Relaxed surfaces of Ti4CoN2 (Cmcm)

Miller indices refer to the conventional cell with roughly a = 3.0 Å, b = 10.2 Å, c = 10.8 Å. A slab's termination, or an adsorbate's site, needn't be the most stable one. Unless it was free, the lattice is the bulk crystal's, which may come from another functional.

A (130) slab (16 Co, 32 N and 64 Ti atoms), relaxed in RPBE:
112
Lattice="10.8692 0 0 0 13.7124 0 0 0 23.0018" pbc="T T F"
Co 8.152 0.838 7.487
Ti 8.152 5.318 7.514
Co 8.152 7.694 7.487
Ti 8.152 12.174 7.514
Ti 6.578 2.778 7.756
Ti 9.725 2.778 7.756
N 6.096 4.827 7.826
N 10.208 4.827 7.826
Ti 6.578 9.634 7.756
Ti 9.725 9.634 7.756
N 6.096 11.683 7.826
N 10.208 11.683 7.826
Ti 5.5 0.005 8.244
Ti 10.804 0.005 8.244
N 0.694 2.027 8.215
N 4.74 2.027 8.215
Ti 5.5 6.862 8.244
Ti 10.804 6.862 8.244
N 0.694 8.883 8.215
N 4.74 8.883 8.215
Ti 1.146 4.089 8.591
Ti 4.288 4.089 8.591
Ti 1.146 10.945 8.591
Ti 4.288 10.945 8.591
Ti 2.717 1.538 8.692
Ti 2.717 8.395 8.692
Co 2.717 5.995 8.876
Co 2.717 12.851 8.876
Co 8.152 2.887 9.522
Co 8.152 9.743 9.522
Ti 8.152 0.449 9.718
Ti 8.152 7.306 9.718
Ti 6.652 4.781 9.959
Ti 9.652 4.781 9.959
Ti 6.652 11.637 9.959
Ti 9.652 11.637 9.959
N 6.084 6.833 10.151
N 10.219 6.833 10.151
N 6.084 13.689 10.151
N 10.219 13.689 10.151
Ti 0.004 2.032 10.41
Ti 5.43 2.032 10.41
Ti 0.004 8.888 10.41
Ti 5.43 8.888 10.41
N 0.667 4.042 10.58
N 4.768 4.042 10.58
N 0.667 10.898 10.58
N 4.768 10.898 10.58
Ti 1.192 6.066 10.811
Ti 4.243 6.066 10.811
Ti 1.192 12.923 10.811
Ti 4.243 12.923 10.811
Co 2.717 1.146 11.032
Ti 2.717 3.529 11.015
Co 2.717 8.002 11.032
Ti 2.717 10.386 11.015
Ti 8.152 2.519 11.987
Co 8.152 4.902 11.97
Ti 8.152 9.375 11.987
Co 8.152 11.759 11.97
Ti 6.627 6.838 12.191
Ti 9.677 6.838 12.191
Ti 6.627 13.694 12.191
Ti 9.677 13.694 12.191
N 6.101 2.006 12.422
N 10.202 2.006 12.422
N 6.101 8.862 12.422
N 10.202 8.862 12.422
Ti 5.439 4.016 12.592
Ti 10.865 4.016 12.592
Ti 5.439 10.873 12.592
Ti 10.865 10.873 12.592
N 0.65 6.071 12.851
N 4.785 6.071 12.851
N 0.65 12.927 12.851
N 4.785 12.927 12.851
Ti 1.217 1.267 13.043
Ti 4.217 1.267 13.043
Ti 1.217 8.123 13.043
Ti 4.217 8.123 13.043
Ti 2.717 5.599 13.283
Ti 2.717 12.455 13.283
Co 2.717 3.161 13.48
Co 2.717 10.017 13.48
Co 8.152 0.053 14.126
Co 8.152 6.91 14.126
Ti 8.152 4.51 14.31
Ti 8.152 11.366 14.31
Ti 6.581 1.959 14.411
Ti 9.723 1.959 14.411
Ti 6.581 8.815 14.411
Ti 9.723 8.815 14.411
N 6.129 4.021 14.787
N 10.175 4.021 14.787
Ti 0.065 6.043 14.758
Ti 5.369 6.043 14.758
N 6.129 10.877 14.787
N 10.175 10.877 14.787
Ti 0.065 12.899 14.758
Ti 5.369 12.899 14.758
N 0.662 1.221 15.176
N 4.773 1.221 15.176
Ti 1.144 3.27 15.246
Ti 4.291 3.27 15.246
N 0.662 8.077 15.176
N 4.773 8.077 15.176
Ti 1.144 10.126 15.246
Ti 4.291 10.126 15.246
Ti 2.717 0.73 15.488
Co 2.717 5.21 15.515
Ti 2.717 7.586 15.488
Co 2.717 12.066 15.515

A (130) slab with O added as an adsorbate (16 Co, 32 N, 1 O and 64 Ti atoms), relaxed in RPBE with the first 56 atoms held:
113
Lattice="10.8692 0 0 0 13.7124 0 0 0 23.0018" pbc="T T F"
Co 8.152 0.837 6.237
Co 8.152 7.694 6.237
Ti 8.152 5.317 6.264
Ti 8.152 12.173 6.264
Ti 6.578 2.778 6.506
Ti 9.726 2.778 6.506
Ti 6.578 9.634 6.506
Ti 9.726 9.634 6.506
N 6.096 4.827 6.577
N 10.208 4.827 6.577
N 6.096 11.683 6.577
N 10.208 11.683 6.577
Ti 5.5 0.005 6.994
Ti 10.803 0.005 6.994
N 0.694 2.027 6.964
N 4.74 2.027 6.964
Ti 5.5 6.861 6.994
Ti 10.803 6.861 6.994
N 0.694 8.883 6.964
N 4.74 8.883 6.964
Ti 1.147 4.089 7.342
Ti 4.288 4.089 7.342
Ti 1.147 10.945 7.342
Ti 4.288 10.945 7.342
Ti 2.717 1.538 7.442
Ti 2.717 8.394 7.442
Co 2.717 5.995 7.625
Co 2.717 12.851 7.625
Co 8.152 2.887 8.271
Co 8.152 9.743 8.271
Ti 8.152 0.45 8.469
Ti 8.152 7.306 8.469
Ti 6.652 4.78 8.709
Ti 9.652 4.78 8.709
Ti 6.652 11.637 8.709
Ti 9.652 11.637 8.709
N 6.084 6.833 8.9
N 10.22 6.833 8.9
N 6.084 13.689 8.9
N 10.22 13.689 8.9
Ti 0.005 2.031 9.16
Ti 5.43 2.031 9.16
Ti 0.005 8.888 9.16
Ti 5.43 8.888 9.16
N 0.667 4.042 9.33
N 4.768 4.042 9.33
N 0.667 10.898 9.33
N 4.768 10.898 9.33
Ti 1.192 6.067 9.56
Ti 4.242 6.067 9.56
Ti 1.192 12.923 9.56
Ti 4.242 12.923 9.56
Co 2.717 1.145 9.782
Ti 2.717 3.53 9.766
Co 2.717 8.002 9.782
Ti 2.717 10.386 9.766
Ti 8.152 2.524 10.732
Co 8.152 4.902 10.721
Ti 8.152 9.373 10.738
Co 8.152 11.76 10.715
Ti 6.625 6.833 10.944
Ti 9.679 6.833 10.944
Ti 6.631 13.691 10.938
Ti 9.673 13.691 10.938
N 6.098 2.008 11.175
N 10.206 2.008 11.175
N 6.103 8.859 11.172
N 10.201 8.859 11.172
Ti 0.003 4.017 11.345
Ti 5.432 4.017 11.345
Ti 5.441 10.87 11.344
Ti 10.862 10.87 11.344
N 0.655 6.066 11.61
N 4.78 6.066 11.61
N 0.65 12.927 11.603
N 4.784 12.927 11.603
Ti 1.215 1.262 11.787
Ti 4.219 1.262 11.787
Ti 1.217 8.121 11.791
Ti 4.218 8.121 11.791
Ti 2.717 5.588 12.057
Ti 2.717 12.449 12.059
Co 2.717 3.151 12.19
Co 2.717 10.031 12.239
Co 8.152 0.047 12.875
Co 8.152 6.905 12.879
Ti 6.593 1.985 13.15
Ti 9.711 1.985 13.149
Ti 8.152 4.517 13.065
Ti 8.152 11.359 13.058
Ti 6.586 8.807 13.159
Ti 9.718 8.808 13.159
N 6.113 4.019 13.541
N 10.191 4.02 13.541
Ti 0.071 6.025 13.518
Ti 5.364 6.025 13.517
N 6.136 10.875 13.539
N 10.168 10.875 13.539
Ti 0.062 12.902 13.503
Ti 5.372 12.902 13.503
N 0.628 1.207 13.856
N 4.806 1.207 13.856
N 0.659 8.085 13.921
N 4.776 8.084 13.921
Ti 1.13 10.126 13.988
Ti 4.305 10.125 13.988
Ti 1.194 3.222 14.065
Ti 4.241 3.222 14.065
Ti 2.717 7.597 14.222
Ti 2.717 0.842 14.292
Co 2.717 5.333 14.308
Co 2.718 12.066 14.289
O 2.717 2.685 15.21

A (130) slab with N added as an adsorbate (16 Co, 33 N and 64 Ti atoms), relaxed in RPBE with the first 64 atoms held:
113
Lattice="10.8692 0 0 0 13.7124 0 0 0 23.0018" pbc="T T F"
Co 8.152 0.837 6.237
Co 8.152 7.694 6.237
Ti 8.152 5.317 6.264
Ti 8.152 12.173 6.264
Ti 6.578 2.778 6.506
Ti 9.726 2.778 6.506
Ti 6.578 9.634 6.506
Ti 9.726 9.634 6.506
N 6.096 4.827 6.577
N 10.208 4.827 6.577
N 6.096 11.683 6.577
N 10.208 11.683 6.577
Ti 5.5 0.005 6.994
Ti 10.803 0.005 6.994
N 0.694 2.027 6.964
N 4.74 2.027 6.964
Ti 5.5 6.861 6.994
Ti 10.803 6.861 6.994
N 0.694 8.883 6.964
N 4.74 8.883 6.964
Ti 1.147 4.089 7.342
Ti 4.288 4.089 7.342
Ti 1.147 10.945 7.342
Ti 4.288 10.945 7.342
Ti 2.717 1.538 7.442
Ti 2.717 8.394 7.442
Co 2.717 5.995 7.625
Co 2.717 12.851 7.625
Co 8.152 2.887 8.271
Co 8.152 9.743 8.271
Ti 8.152 0.45 8.469
Ti 8.152 7.306 8.469
Ti 6.652 4.78 8.709
Ti 9.652 4.78 8.709
Ti 6.652 11.637 8.709
Ti 9.652 11.637 8.709
N 6.084 6.833 8.9
N 10.22 6.833 8.9
N 6.084 13.689 8.9
N 10.22 13.689 8.9
Ti 0.005 2.031 9.16
Ti 5.43 2.031 9.16
Ti 0.005 8.888 9.16
Ti 5.43 8.888 9.16
N 0.667 4.042 9.33
N 4.768 4.042 9.33
N 0.667 10.898 9.33
N 4.768 10.898 9.33
Ti 1.192 6.067 9.56
Ti 4.242 6.067 9.56
Ti 1.192 12.923 9.56
Ti 4.242 12.923 9.56
Co 2.717 1.145 9.782
Ti 2.717 3.53 9.766
Co 2.717 8.002 9.782
Ti 2.717 10.386 9.766
Ti 8.152 2.518 10.736
Co 8.152 4.903 10.72
Ti 8.152 9.375 10.736
Co 8.152 11.759 10.72
Ti 6.627 6.837 10.942
Ti 9.677 6.837 10.942
Ti 6.627 13.694 10.942
Ti 9.677 13.694 10.942
N 6.101 2.003 11.173
N 10.203 2.003 11.173
N 6.097 8.866 11.178
N 10.207 8.866 11.178
Ti 5.442 4.013 11.345
Ti 10.862 4.013 11.345
Ti 0 10.875 11.344
Ti 5.435 10.875 11.344
N 0.652 6.07 11.609
N 4.782 6.07 11.609
N 0.655 12.919 11.611
N 4.78 12.919 11.611
Ti 1.218 1.261 11.794
Ti 4.217 1.261 11.794
Ti 1.211 8.121 11.793
Ti 4.224 8.121 11.793
Ti 2.717 5.587 12.055
Co 2.717 9.995 12.141
Ti 2.717 12.434 12.068
Co 2.717 3.176 12.235
Co 8.152 0.057 12.876
Co 8.152 6.902 12.873
Ti 8.152 4.502 13.062
Ti 6.601 8.846 13.149
Ti 9.703 8.846 13.149
Ti 8.152 11.384 13.061
Ti 6.582 1.952 13.161
Ti 9.722 1.952 13.161
N 6.132 4.02 13.54
N 10.172 4.02 13.54
Ti 0.067 6.048 13.508
Ti 5.368 6.048 13.509
N 6.14 10.889 13.537
N 10.164 10.889 13.537
Ti 0.061 12.882 13.516
Ti 5.374 12.882 13.516
N 0.664 1.226 13.924
N 4.77 1.226 13.924
N 0.627 8.071 13.852
N 4.807 8.071 13.852
Ti 1.135 3.273 13.988
Ti 4.3 3.273 13.988
Ti 1.179 10.079 14.075
Ti 4.256 10.079 14.075
Ti 2.717 0.714 14.229
Co 2.718 5.212 14.289
Ti 2.717 7.783 14.347
Co 2.717 12.128 14.32
N 2.717 9.652 15.164

A (130) slab with N added as an adsorbate (16 Co, 33 N and 64 Ti atoms), relaxed in RPBE with the first 64 atoms held:
113
Lattice="10.8692 0 0 0 13.7124 0 0 0 23.0018" pbc="T T F"
Co 8.152 0.837 6.237
Co 8.152 7.694 6.237
Ti 8.152 5.317 6.264
Ti 8.152 12.173 6.264
Ti 6.578 2.778 6.506
Ti 9.726 2.778 6.506
Ti 6.578 9.634 6.506
Ti 9.726 9.634 6.506
N 6.096 4.827 6.577
N 10.208 4.827 6.577
N 6.096 11.683 6.577
N 10.208 11.683 6.577
Ti 5.5 0.005 6.994
Ti 10.803 0.005 6.994
N 0.694 2.027 6.964
N 4.74 2.027 6.964
Ti 5.5 6.861 6.994
Ti 10.803 6.861 6.994
N 0.694 8.883 6.964
N 4.74 8.883 6.964
Ti 1.147 4.089 7.342
Ti 4.288 4.089 7.342
Ti 1.147 10.945 7.342
Ti 4.288 10.945 7.342
Ti 2.717 1.538 7.442
Ti 2.717 8.394 7.442
Co 2.717 5.995 7.625
Co 2.717 12.851 7.625
Co 8.152 2.887 8.271
Co 8.152 9.743 8.271
Ti 8.152 0.45 8.469
Ti 8.152 7.306 8.469
Ti 6.652 4.78 8.709
Ti 9.652 4.78 8.709
Ti 6.652 11.637 8.709
Ti 9.652 11.637 8.709
N 6.084 6.833 8.9
N 10.22 6.833 8.9
N 6.084 13.689 8.9
N 10.22 13.689 8.9
Ti 0.005 2.031 9.16
Ti 5.43 2.031 9.16
Ti 0.005 8.888 9.16
Ti 5.43 8.888 9.16
N 0.667 4.042 9.33
N 4.768 4.042 9.33
N 0.667 10.898 9.33
N 4.768 10.898 9.33
Ti 1.192 6.067 9.56
Ti 4.242 6.067 9.56
Ti 1.192 12.923 9.56
Ti 4.242 12.923 9.56
Co 2.717 1.145 9.782
Ti 2.717 3.53 9.766
Co 2.717 8.002 9.782
Ti 2.717 10.386 9.766
Ti 8.152 2.518 10.736
Co 8.152 4.903 10.72
Ti 8.152 9.375 10.736
Co 8.152 11.759 10.72
Ti 6.627 6.837 10.942
Ti 9.677 6.837 10.942
Ti 6.627 13.694 10.942
Ti 9.677 13.694 10.942
N 6.109 2.001 11.168
N 10.21 2.016 11.176
N 6.09 8.858 11.177
N 10.203 8.866 11.172
Ti 0.003 4.03 11.345
Ti 5.432 10.868 11.344
Ti 10.862 10.882 11.342
Ti 5.43 4 11.351
N 0.647 6.071 11.628
N 4.789 6.073 11.592
N 0.652 12.941 11.602
N 4.782 12.92 11.601
Ti 1.234 1.3 11.811
Ti 4.225 1.267 11.808
Ti 1.211 8.118 11.797
Ti 4.201 8.126 11.802
Ti 2.731 5.617 11.96
Ti 2.709 12.466 12.038
Co 2.707 10.024 12.228
Co 2.757 3.18 12.299
Co 8.171 0.031 12.87
Co 8.14 6.925 12.858
Ti 8.143 4.502 13.048
Ti 6.635 1.908 13.139
Ti 9.705 8.841 13.15
Ti 8.137 11.363 13.065
Ti 9.741 1.967 13.158
Ti 6.553 8.802 13.168
N 6.182 3.976 13.536
N 10.118 4.005 13.499
Ti 5.315 6.029 13.527
N 6.112 10.854 13.545
N 10.165 10.893 13.533
Ti 0.061 12.916 13.508
Ti 5.358 12.879 13.509
Ti 0.027 6.058 13.603
N 4.806 1.154 13.943
N 0.667 1.272 13.935
N 0.614 8.138 13.888
N 4.717 8.061 13.931
Ti 1.139 10.145 13.992
Ti 4.264 10.11 14.01
Ti 4.427 3.181 14.079
Ti 1.098 3.405 14.083
Ti 2.702 0.742 14.234
Co 3.078 5.039 14.173
Ti 2.613 7.527 14.243
Co 2.7 12.071 14.27
N 1.45 5.459 14.723

A (130) slab with H added as an adsorbate (16 Co, 1 H, 32 N and 64 Ti atoms), relaxed in RPBE with the first 56 atoms held:
113
Lattice="10.8692 0 0 0 13.7124 0 0 0 23.0018" pbc="T T F"
Co 8.152 0.837 6.237
Co 8.152 7.694 6.237
Ti 8.152 5.317 6.264
Ti 8.152 12.173 6.264
Ti 6.578 2.778 6.506
Ti 9.726 2.778 6.506
Ti 6.578 9.634 6.506
Ti 9.726 9.634 6.506
N 6.096 4.827 6.577
N 10.208 4.827 6.577
N 6.096 11.683 6.577
N 10.208 11.683 6.577
Ti 5.5 0.005 6.994
Ti 10.803 0.005 6.994
N 0.694 2.027 6.964
N 4.74 2.027 6.964
Ti 5.5 6.861 6.994
Ti 10.803 6.861 6.994
N 0.694 8.883 6.964
N 4.74 8.883 6.964
Ti 1.147 4.089 7.342
Ti 4.288 4.089 7.342
Ti 1.147 10.945 7.342
Ti 4.288 10.945 7.342
Ti 2.717 1.538 7.442
Ti 2.717 8.394 7.442
Co 2.717 5.995 7.625
Co 2.717 12.851 7.625
Co 8.152 2.887 8.271
Co 8.152 9.743 8.271
Ti 8.152 0.45 8.469
Ti 8.152 7.306 8.469
Ti 6.652 4.78 8.709
Ti 9.652 4.78 8.709
Ti 6.652 11.637 8.709
Ti 9.652 11.637 8.709
N 6.084 6.833 8.9
N 10.22 6.833 8.9
N 6.084 13.689 8.9
N 10.22 13.689 8.9
Ti 0.005 2.031 9.16
Ti 5.43 2.031 9.16
Ti 0.005 8.888 9.16
Ti 5.43 8.888 9.16
N 0.667 4.042 9.33
N 4.768 4.042 9.33
N 0.667 10.898 9.33
N 4.768 10.898 9.33
Ti 1.192 6.067 9.56
Ti 4.242 6.067 9.56
Ti 1.192 12.923 9.56
Ti 4.242 12.923 9.56
Co 2.717 1.145 9.782
Ti 2.717 3.53 9.766
Co 2.717 8.002 9.782
Ti 2.717 10.386 9.766
Ti 8.152 2.519 10.739
Co 8.151 4.9 10.725
Ti 8.151 9.375 10.736
Co 8.152 11.761 10.716
Ti 6.627 6.836 10.942
Ti 9.676 6.836 10.942
Ti 6.629 13.692 10.942
Ti 9.675 13.693 10.942
N 6.099 2.007 11.174
N 10.205 2.008 11.174
N 6.103 8.861 11.172
N 10.199 8.861 11.172
Ti 0 4.017 11.347
Ti 5.436 4.016 11.347
Ti 5.441 10.872 11.343
Ti 10.862 10.871 11.343
N 0.649 6.071 11.603
N 4.785 6.07 11.603
N 0.65 12.926 11.601
N 4.783 12.927 11.601
Ti 1.217 1.263 11.79
Ti 4.217 1.263 11.788
Ti 1.214 8.124 11.794
Ti 4.219 8.124 11.794
Ti 2.717 5.604 12.024
Ti 2.717 12.449 12.046
Co 2.717 3.156 12.214
Co 2.716 10.02 12.236
Co 8.152 0.054 12.88
Co 8.15 6.9 12.879
Ti 8.152 4.509 13.067
Ti 8.15 11.368 13.06
Ti 6.573 1.972 13.16
Ti 9.731 1.973 13.16
Ti 6.585 8.811 13.159
Ti 9.715 8.811 13.158
N 6.108 4.023 13.539
N 10.196 4.024 13.542
Ti 0.068 6.034 13.51
Ti 5.366 6.031 13.51
N 6.133 10.877 13.538
N 10.168 10.876 13.54
Ti 0.065 12.901 13.507
Ti 5.368 12.903 13.507
N 0.652 1.205 13.899
N 4.782 1.205 13.9
N 0.656 8.078 13.924
N 4.776 8.079 13.923
Ti 4.256 3.248 14.028
Ti 1.178 3.251 14.029
Ti 1.132 10.119 13.99
Ti 4.299 10.121 13.989
Ti 2.716 0.75 14.226
Co 2.717 5.258 14.243
Ti 2.717 7.603 14.241
Co 2.718 12.049 14.283
H 2.717 2.569 15.157

A (130) slab with H added as an adsorbate (16 Co, 1 H, 32 N and 64 Ti atoms), relaxed in RPBE with the first 56 atoms held:
113
Lattice="10.8692 0 0 0 13.7124 0 0 0 23.0018" pbc="T T F"
Co 8.152 0.837 6.237
Co 8.152 7.694 6.237
Ti 8.152 5.317 6.264
Ti 8.152 12.173 6.264
Ti 6.578 2.778 6.506
Ti 9.726 2.778 6.506
Ti 6.578 9.634 6.506
Ti 9.726 9.634 6.506
N 6.096 4.827 6.577
N 10.208 4.827 6.577
N 6.096 11.683 6.577
N 10.208 11.683 6.577
Ti 5.5 0.005 6.994
Ti 10.803 0.005 6.994
N 0.694 2.027 6.964
N 4.74 2.027 6.964
Ti 5.5 6.861 6.994
Ti 10.803 6.861 6.994
N 0.694 8.883 6.964
N 4.74 8.883 6.964
Ti 1.147 4.089 7.342
Ti 4.288 4.089 7.342
Ti 1.147 10.945 7.342
Ti 4.288 10.945 7.342
Ti 2.717 1.538 7.442
Ti 2.717 8.394 7.442
Co 2.717 5.995 7.625
Co 2.717 12.851 7.625
Co 8.152 2.887 8.271
Co 8.152 9.743 8.271
Ti 8.152 0.45 8.469
Ti 8.152 7.306 8.469
Ti 6.652 4.78 8.709
Ti 9.652 4.78 8.709
Ti 6.652 11.637 8.709
Ti 9.652 11.637 8.709
N 6.084 6.833 8.9
N 10.22 6.833 8.9
N 6.084 13.689 8.9
N 10.22 13.689 8.9
Ti 0.005 2.031 9.16
Ti 5.43 2.031 9.16
Ti 0.005 8.888 9.16
Ti 5.43 8.888 9.16
N 0.667 4.042 9.33
N 4.768 4.042 9.33
N 0.667 10.898 9.33
N 4.768 10.898 9.33
Ti 1.192 6.067 9.56
Ti 4.242 6.067 9.56
Ti 1.192 12.923 9.56
Ti 4.242 12.923 9.56
Co 2.717 1.145 9.782
Ti 2.717 3.53 9.766
Co 2.717 8.002 9.782
Ti 2.717 10.386 9.766
Ti 8.152 2.521 10.733
Co 8.152 4.906 10.718
Ti 8.152 9.374 10.739
Co 8.152 11.757 10.725
Ti 6.626 6.837 10.941
Ti 9.677 6.837 10.941
Ti 6.627 13.693 10.942
Ti 9.677 13.693 10.942
N 6.104 2.007 11.17
N 10.2 2.007 11.17
N 6.099 8.864 11.175
N 10.204 8.864 11.175
Ti 5.441 4.017 11.341
Ti 10.863 4.017 11.341
Ti 5.436 10.874 11.346
Ti 10.867 10.874 11.346
N 0.65 6.07 11.6
N 4.784 6.07 11.6
N 0.651 12.927 11.601
N 4.783 12.927 11.601
Ti 1.217 1.269 11.79
Ti 4.217 1.269 11.79
Ti 1.219 8.121 11.79
Ti 4.215 8.121 11.79
Ti 2.717 5.596 12.034
Ti 2.717 12.465 12.037
Co 2.717 3.161 12.237
Co 2.717 10.013 12.222
Co 8.152 0.044 12.879
Co 8.152 6.911 12.879
Ti 8.152 4.512 13.059
Ti 8.152 11.358 13.063
Ti 6.585 1.957 13.157
Ti 9.719 1.957 13.157
Ti 6.575 8.814 13.163
Ti 9.729 8.813 13.163
N 6.133 4.02 13.537
N 10.171 4.02 13.537
Ti 0.065 6.045 13.507
Ti 5.37 6.045 13.507
N 6.112 10.871 13.538
N 10.192 10.871 13.538
Ti 0.068 12.904 13.508
Ti 5.366 12.905 13.508
N 0.659 1.224 13.923
N 4.775 1.224 13.923
N 0.665 8.075 13.923
N 4.769 8.075 13.923
Ti 1.134 3.271 13.994
Ti 4.3 3.272 13.994
Ti 1.158 10.129 14.02
Ti 4.276 10.129 14.02
Ti 2.717 0.723 14.22
Ti 2.717 7.569 14.216
Co 2.717 5.201 14.271
Co 2.717 12.057 14.29
H 2.717 10.583 15.244

A (130) slab with H added as an adsorbate (16 Co, 1 H, 32 N and 64 Ti atoms), relaxed in RPBE with the first 56 atoms held:
113
Lattice="10.8692 0 0 0 13.7124 0 0 0 23.0018" pbc="T T F"
Co 8.152 0.837 6.237
Co 8.152 7.694 6.237
Ti 8.152 5.317 6.264
Ti 8.152 12.173 6.264
Ti 6.578 2.778 6.506
Ti 9.726 2.778 6.506
Ti 6.578 9.634 6.506
Ti 9.726 9.634 6.506
N 6.096 4.827 6.577
N 10.208 4.827 6.577
N 6.096 11.683 6.577
N 10.208 11.683 6.577
Ti 5.5 0.005 6.994
Ti 10.803 0.005 6.994
N 0.694 2.027 6.964
N 4.74 2.027 6.964
Ti 5.5 6.861 6.994
Ti 10.803 6.861 6.994
N 0.694 8.883 6.964
N 4.74 8.883 6.964
Ti 1.147 4.089 7.342
Ti 4.288 4.089 7.342
Ti 1.147 10.945 7.342
Ti 4.288 10.945 7.342
Ti 2.717 1.538 7.442
Ti 2.717 8.394 7.442
Co 2.717 5.995 7.625
Co 2.717 12.851 7.625
Co 8.152 2.887 8.271
Co 8.152 9.743 8.271
Ti 8.152 0.45 8.469
Ti 8.152 7.306 8.469
Ti 6.652 4.78 8.709
Ti 9.652 4.78 8.709
Ti 6.652 11.637 8.709
Ti 9.652 11.637 8.709
N 6.084 6.833 8.9
N 10.22 6.833 8.9
N 6.084 13.689 8.9
N 10.22 13.689 8.9
Ti 0.005 2.031 9.16
Ti 5.43 2.031 9.16
Ti 0.005 8.888 9.16
Ti 5.43 8.888 9.16
N 0.667 4.042 9.33
N 4.768 4.042 9.33
N 0.667 10.898 9.33
N 4.768 10.898 9.33
Ti 1.192 6.067 9.56
Ti 4.242 6.067 9.56
Ti 1.192 12.923 9.56
Ti 4.242 12.923 9.56
Co 2.717 1.145 9.782
Ti 2.717 3.53 9.766
Co 2.717 8.002 9.782
Ti 2.717 10.386 9.766
Ti 8.149 2.52 10.729
Co 8.152 4.904 10.715
Ti 8.154 9.374 10.738
Co 8.152 11.759 10.719
Ti 6.626 6.837 10.946
Ti 9.68 6.835 10.946
Ti 6.626 13.696 10.94
Ti 9.676 13.692 10.94
N 6.099 2.01 11.172
N 10.201 2.007 11.168
N 6.104 8.863 11.172
N 10.205 8.861 11.174
Ti 0.001 4.017 11.35
Ti 5.434 4.019 11.342
Ti 5.442 10.875 11.342
Ti 10.865 10.874 11.343
N 0.655 6.071 11.604
N 4.782 6.072 11.597
N 0.65 12.929 11.602
N 4.784 12.931 11.601
Ti 1.217 1.269 11.796
Ti 4.211 1.273 11.792
Ti 1.221 8.122 11.794
Ti 4.218 8.127 11.789
Ti 2.722 5.603 12.013
Ti 2.718 12.458 12.035
Co 2.719 10.023 12.231
Co 2.699 3.175 12.263
Co 8.146 0.051 12.875
Co 8.16 6.916 12.882
Ti 9.71 1.955 13.148
Ti 8.152 4.522 13.056
Ti 8.155 11.364 13.06
Ti 6.576 1.965 13.158
Ti 6.579 8.812 13.16
Ti 9.733 8.805 13.164
N 6.128 4.021 13.537
N 10.151 4.004 13.526
Ti 0.085 6.042 13.524
Ti 5.345 6.039 13.51
N 6.134 10.88 13.537
N 10.176 10.877 13.539
Ti 0.065 12.902 13.508
Ti 5.374 12.905 13.505
N 0.657 1.22 13.928
N 4.773 1.224 13.921
N 0.682 8.082 13.933
N 4.77 8.084 13.925
Ti 1.098 3.249 14.036
Ti 4.289 3.282 13.999
Ti 1.145 10.134 13.995
Ti 4.296 10.136 13.994
Ti 2.722 0.733 14.234
Ti 2.741 7.593 14.226
Co 2.697 5.203 14.286
Co 2.718 12.065 14.267
H 1.265 5.046 15.034

A (130) slab with N added as an adsorbate (16 Co, 33 N and 64 Ti atoms), relaxed in RPBE with the first 56 atoms held:
113
Lattice="10.8692 0 0 0 13.7124 0 0 0 23.0018" pbc="T T F"
Co 8.152 0.837 6.237
Co 8.152 7.694 6.237
Ti 8.152 5.317 6.264
Ti 8.152 12.173 6.264
Ti 6.578 2.778 6.506
Ti 9.726 2.778 6.506
Ti 6.578 9.634 6.506
Ti 9.726 9.634 6.506
N 6.096 4.827 6.577
N 10.208 4.827 6.577
N 6.096 11.683 6.577
N 10.208 11.683 6.577
Ti 5.5 0.005 6.994
Ti 10.803 0.005 6.994
N 0.694 2.027 6.964
N 4.74 2.027 6.964
Ti 5.5 6.861 6.994
Ti 10.803 6.861 6.994
N 0.694 8.883 6.964
N 4.74 8.883 6.964
Ti 1.147 4.089 7.342
Ti 4.288 4.089 7.342
Ti 1.147 10.945 7.342
Ti 4.288 10.945 7.342
Ti 2.717 1.538 7.442
Ti 2.717 8.394 7.442
Co 2.717 5.995 7.625
Co 2.717 12.851 7.625
Co 8.152 2.887 8.271
Co 8.152 9.743 8.271
Ti 8.152 0.45 8.469
Ti 8.152 7.306 8.469
Ti 6.652 4.78 8.709
Ti 9.652 4.78 8.709
Ti 6.652 11.637 8.709
Ti 9.652 11.637 8.709
N 6.084 6.833 8.9
N 10.22 6.833 8.9
N 6.084 13.689 8.9
N 10.22 13.689 8.9
Ti 0.005 2.031 9.16
Ti 5.43 2.031 9.16
Ti 0.005 8.888 9.16
Ti 5.43 8.888 9.16
N 0.667 4.042 9.33
N 4.768 4.042 9.33
N 0.667 10.898 9.33
N 4.768 10.898 9.33
Ti 1.192 6.067 9.56
Ti 4.242 6.067 9.56
Ti 1.192 12.923 9.56
Ti 4.242 12.923 9.56
Co 2.717 1.145 9.782
Ti 2.717 3.53 9.766
Co 2.717 8.002 9.782
Ti 2.717 10.386 9.766
Ti 8.143 2.515 10.738
Co 8.155 4.898 10.72
Ti 8.157 9.374 10.724
Co 8.149 11.76 10.703
Ti 6.626 6.825 10.936
Ti 9.688 6.847 10.941
Ti 6.616 13.697 10.945
Ti 9.673 13.69 10.946
N 6.086 2.003 11.178
N 10.2 2.008 11.172
N 6.112 8.854 11.164
N 10.213 8.875 11.175
Ti 5.43 4.011 11.344
Ti 10.859 4.025 11.342
Ti 0.004 10.886 11.344
Ti 5.431 10.855 11.349
N 0.654 6.085 11.602
N 4.782 6.063 11.6
N 0.646 12.927 11.629
N 4.786 12.929 11.593
Ti 1.209 1.261 11.798
Ti 4.197 1.271 11.803
Ti 4.227 8.123 11.805
Ti 1.238 8.158 11.812
Ti 2.709 5.61 12.038
Ti 2.731 12.473 11.961
Co 2.705 3.168 12.228
Co 2.758 10.037 12.3
Co 8.136 0.07 12.858
Co 8.173 6.885 12.865
Ti 8.142 11.36 13.039
Ti 8.136 4.506 13.065
Ti 6.636 8.764 13.133
Ti 6.549 1.946 13.17
Ti 9.704 1.983 13.15
Ti 9.74 8.823 13.156
N 6.111 3.999 13.546
N 10.164 4.037 13.533
Ti 5.359 6.024 13.509
Ti 0.061 6.06 13.507
N 6.181 10.832 13.531
N 10.115 10.86 13.494
Ti 5.313 12.884 13.526
Ti 0.027 12.91 13.605
N 4.713 1.206 13.933
N 0.615 1.281 13.89
N 4.808 8.012 13.94
N 0.665 8.127 13.935
Ti 1.137 3.288 13.992
Ti 4.262 3.257 14.01
Ti 4.426 10.038 14.075
Ti 1.094 10.26 14.085
Ti 2.618 0.677 14.244
Ti 2.703 7.599 14.234
Co 3.07 11.9 14.175
Co 2.698 5.216 14.27
N 1.44 12.302 14.731
